Relaxed surfaces of MgAl2O4 (Pmn21)

Miller indices refer to the conventional cell with roughly a = 6.2 Å, b = 5.4 Å, c = 5.0 Å. A slab's termination, or an adsorbate's site, needn't be the most stable one. Unless it was free, the lattice is the bulk crystal's, which may come from another functional.

A (010) slab (8 Al, 4 Mg and 16 O atoms), relaxed in r2SCAN:
28
Lattice="5.0056 0 0 0 6.0122 0 0 0 23.8086" pbc="T T F"
O 2.852 3.006 7.327
O 3.029 0 7.423
Mg 4.949 0 7.36
Al 2.491 1.558 8.183
Al 2.491 4.454 8.183
O 0.737 1.382 8.393
O 0.737 4.631 8.393
O 3.24 1.601 9.797
O 3.24 4.411 9.797
Al 4.984 1.492 9.987
Al 4.984 4.52 9.987
O 0.562 3.006 10.708
O 0.32 0 10.9
Mg 2.524 3.006 10.982
Mg 0.022 0 12.826
O 2.823 3.006 12.909
O 3.065 0 13.101
Al 2.481 1.514 13.822
Al 2.481 4.498 13.822
O 0.737 1.405 14.011
O 0.737 4.607 14.011
O 3.24 1.624 15.415
O 3.24 4.388 15.415
Al 4.994 1.448 15.626
Al 4.994 4.564 15.626
O 0.526 3.006 16.385
Mg 2.446 3.006 16.449
O 0.349 0 16.481
